Relaxed structures from a DFT study of one Ca atom on free-standing graphene with a divacancy whose 4 rim atoms are replaced by N

They can include metastable forms and reference structures, such as a clean host or a free molecule. Learned potentials proposed many of the starting structures, and made any amorphous part.

A slab (C66CaN4), relaxed in r2SCAN+rVV10:
71
Lattice="14.7285 0 0 -7.3642 12.7552 0 0 0 14" pbc="T T F"
C 4.308 4.613 6.244
C 1.838 6.039 6.243
C 4.297 6.022 6.238
C 3.065 6.733 6.238
C 6.747 0.356 6.344
C 4.307 1.791 6.336
C 6.766 1.77 6.324
C 3.081 2.513 6.334
C 5.538 2.485 6.3
C 8.005 2.471 6.339
C 0.633 3.926 6.332
C 3.079 3.922 6.265
C 5.536 3.901 6.269
C 7.996 3.886 6.322
C -0.605 4.626 6.331
C 1.855 4.629 6.264
C 6.763 4.598 6.285
C 9.226 4.585 6.34
C -3.068 6.022 6.337
C -0.619 6.04 6.296
C 6.753 6.01 6.287
C 9.213 6.01 6.333
C -1.852 6.746 6.319
C 0.608 6.746 6.268
C 5.523 6.717 6.267
C 7.98 6.715 6.325
C 10.429 6.733 6.345
C 3.053 8.143 6.269
C 5.506 8.126 6.31
C -1.865 8.17 6.336
C 0.598 8.157 6.286
C 4.282 8.833 6.311
C -0.635 8.869 6.322
C 1.826 8.855 6.29
C -0.644 10.284 6.344
C 1.823 10.27 6.33
C 0.596 10.985 6.34
C 9.217 0.343 6.38
C 4.286 0.377 6.384
C 9.24 1.76 6.386
C 10.489 2.447 6.426
C -1.819 3.902 6.38
C 10.459 3.872 6.378
C 11.675 4.6 6.36
C 7.965 8.129 6.372
C -4.314 8.155 6.374
C 6.727 8.829 6.384
C -3.098 8.884 6.382
C 9.179 8.853 6.41
C 4.28 10.241 6.387
C -3.127 10.308 6.426
C -1.879 10.995 6.382
C 3.055 10.964 6.377
C -1.856 12.412 6.366
C 0.614 12.399 6.352
C 3.075 12.378 6.414
C 11.701 0.285 6.522
C 11.735 1.728 6.508
C 1.876 1.801 6.457
C 0.619 2.527 6.456
C 12.968 2.478 6.495
C 6.742 10.228 6.511
C -5.607 10.277 6.52
C -4.373 11.028 6.508
C 5.485 10.954 6.511
C -4.34 12.471 6.497
N 1.885 0.446 6.598
N -0.559 1.856 6.597
N 7.921 10.899 6.639
N 5.476 12.311 6.639
Ca 0.007 0.015 7.762

A slab (C66CaN4), relaxed in r2SCAN+rVV10:
71
Lattice="14.7285 0 0 -7.3642 12.7552 0 0 0 14" pbc="T T F"
C 3.079 3.921 6.243
C 1.854 4.628 6.244
C 4.308 4.612 6.214
C 1.838 6.038 6.214
C 4.297 6.022 6.199
C 3.065 6.734 6.199
C 5.524 6.717 6.239
C 3.053 8.144 6.239
C 4.306 1.791 6.346
C 6.766 1.77 6.344
C 3.081 2.513 6.335
C 5.538 2.485 6.305
C 0.633 3.926 6.335
C 5.536 3.9 6.256
C 7.996 3.886 6.338
C -0.605 4.626 6.347
C 6.764 4.598 6.28
C -0.62 6.04 6.306
C 6.754 6.01 6.276
C -1.852 6.746 6.346
C 0.607 6.746 6.256
C 7.98 6.715 6.335
C 5.507 8.127 6.29
C 0.598 8.158 6.28
C 4.283 8.834 6.29
C -0.635 8.869 6.339
C 1.826 8.855 6.276
C 1.823 10.27 6.334
C 9.217 0.343 6.412
C 4.286 0.378 6.413
C 6.747 0.356 6.373
C 9.24 1.761 6.421
C 8.005 2.471 6.364
C -1.818 3.902 6.414
C 10.459 3.872 6.418
C 9.226 4.585 6.369
C 11.675 4.6 6.399
C -3.068 6.022 6.374
C 9.213 6.01 6.36
C 10.429 6.733 6.382
C 7.965 8.129 6.387
C -4.314 8.155 6.413
C -1.865 8.17 6.365
C 6.727 8.829 6.387
C -3.097 8.884 6.422
C 9.179 8.853 6.443
C 4.28 10.242 6.387
C -0.644 10.284 6.369
C -1.879 10.995 6.418
C 0.596 10.985 6.36
C 3.055 10.964 6.387
C -1.856 12.412 6.398
C 0.614 12.399 6.381
C 3.075 12.378 6.442
C 1.877 1.802 6.478
C 10.489 2.447 6.466
C 0.62 2.528 6.478
C 12.969 2.478 6.535
C 6.741 10.227 6.53
C -3.127 10.308 6.467
C 5.484 10.953 6.53
C -4.34 12.472 6.535
C 11.701 0.284 6.559
N 1.886 0.448 6.638
C 11.735 1.728 6.551
N -0.557 1.858 6.638
C -5.607 10.277 6.559
C -4.374 11.028 6.552
N 7.919 10.897 6.676
N 5.475 12.308 6.676
Ca 0.006 0.014 7.801

A slab (C66N4), relaxed in r2SCAN+rVV10:
70
Lattice="14.7285 0 0 -7.3642 12.7552 0 0 0 14" pbc="T T F"
N 1.867 0.423 6.811
C 1.865 1.745 6.841
N -0.569 1.83 6.811
C 0.577 2.489 6.84
C 4.284 0.377 6.942
C 4.302 1.788 6.937
C 3.076 2.495 6.917
C 12.981 2.474 6.913
C -1.817 3.9 6.941
C 0.62 3.913 6.917
C -0.605 4.621 6.936
C -4.35 12.48 6.914
C 9.218 0.342 7.024
C 6.75 0.355 6.989
C 11.74 1.724 6.998
C 6.768 1.771 6.985
C 9.242 1.753 7.012
C 10.502 2.439 6.998
C 5.54 2.486 6.968
C 8.008 2.467 7
C 3.075 3.909 6.953
C 5.535 3.895 6.988
C 7.998 3.885 7.004
C 10.467 3.873 6.985
C 1.845 4.619 6.953
C 4.301 4.607 6.987
C 6.768 4.595 7.01
C 9.231 4.586 7.002
C 11.676 4.6 6.974
C -3.07 6.025 6.988
C -0.619 6.043 6.967
C 1.837 6.03 6.987
C 4.295 6.023 7.019
C 6.758 6.012 7.036
C 9.214 6.007 7.019
C -1.853 6.749 6.984
C 0.603 6.743 6.988
C 3.066 6.732 7.019
C 5.524 6.725 7.046
C 7.98 6.712 7.045
C 10.431 6.731 7.01
C 3.06 8.148 7.046
C -4.315 8.155 7.023
C -1.87 8.17 6.999
C 0.593 8.16 7.01
C -3.106 8.882 7.011
C -0.637 8.87 7.004
C 1.826 8.86 7.036
C -3.141 10.316 6.998
C -0.647 10.289 7.003
C 1.821 10.269 7.046
C -4.379 11.031 6.998
C -1.881 11.002 6.986
C 0.593 10.984 7.02
C -1.857 12.413 6.975
C 0.611 12.4 7.011
C 11.712 0.276 7.085
C 5.516 8.136 7.076
C 7.966 8.135 7.074
C 4.286 8.846 7.076
C 6.741 8.842 7.1
C 9.178 8.856 7.06
C -5.619 10.282 7.085
C 4.285 10.261 7.1
C 3.06 10.967 7.075
C 3.078 12.378 7.061
C 6.785 10.267 7.168
N 7.931 10.926 7.189
C 5.496 11.011 7.168
N 5.494 12.333 7.189
